Relaxed crystal structures

Na6CeO5 (I4mm), relaxed in r2SCAN+rVV10:
{"group": "I4mm", "cell": {"a": 7.857, "c": 5.431}, "sites": [["Na", "4b", 0, 0.5, 0], ["Na", "8c", 0.1982, 0.1982, 0.0981], ["Ce", "2a", 0, 0, 0.6581], ["O", "2a", 0, 0, 0.25], ["O", "8d", 0.2734, 0, 0.7561]]}

NaHgO (I4/mmm), relaxed in r2SCAN+rVV10:
{"group": "I4/mmm", "cell": {"a": 3.352, "c": 18.578}, "sites": [["Hg", "4e", 0, 0, 0.0695], ["O", "4e", 0, 0, 0.1775], ["Na", "4e", 0, 0, 0.3022]]}

Na4Hg3O4 (P4/mmm), relaxed in r2SCAN+rVV10:
{"group": "P4/mmm", "cell": {"a": 3.355, "c": 15.919}, "sites": [["Hg", "1a", 0, 0, 0], ["Hg", "2h", 0.5, 0.5, 0.4189], ["O", "2g", 0, 0, 0.1241], ["O", "2h", 0.5, 0.5, 0.2929], ["Na", "2g", 0, 0, 0.269], ["Na", "2h", 0.5, 0.5, 0.1475]]}

Na2YAuO3 (P4/mmm), relaxed in r2SCAN+rVV10:
{"group": "P4/mmm", "cell": {"a": 3.367, "c": 8.394}, "sites": [["Au", "1a", 0, 0, 0], ["Y", "1b", 0, 0, 0.5], ["O", "2g", 0, 0, 0.2407], ["O", "1d", 0.5, 0.5, 0.5], ["Na", "2h", 0.5, 0.5, 0.2178]]}

Na2LaAuO3 (P4/mmm), relaxed in r2SCAN:
{"group": "P4/mmm", "cell": {"a": 3.557, "c": 8.634}, "sites": [["Au", "1a", 0, 0, 0], ["La", "1b", 0, 0, 0.5], ["O", "2g", 0, 0, 0.233], ["O", "1d", 0.5, 0.5, 0.5], ["Na", "2h", 0.5, 0.5, 0.2129]]}

Na2LaAuO3 (P4/mmm), relaxed in r2SCAN+rVV10:
{"group": "P4/mmm", "cell": {"a": 3.536, "c": 8.623}, "sites": [["Au", "1a", 0, 0, 0], ["La", "1b", 0, 0, 0.5], ["O", "2g", 0, 0, 0.233], ["O", "1d", 0.5, 0.5, 0.5], ["Na", "2h", 0.5, 0.5, 0.2125]]}

Na2AgLaO3 (P4/mmm), relaxed in r2SCAN+rVV10:
{"group": "P4/mmm", "cell": {"a": 3.53, "c": 8.691}, "sites": [["Ag", "1a", 0, 0, 0], ["La", "1b", 0, 0, 0.5], ["O", "2g", 0, 0, 0.2341], ["O", "1d", 0.5, 0.5, 0.5], ["Na", "2h", 0.5, 0.5, 0.2202]]}
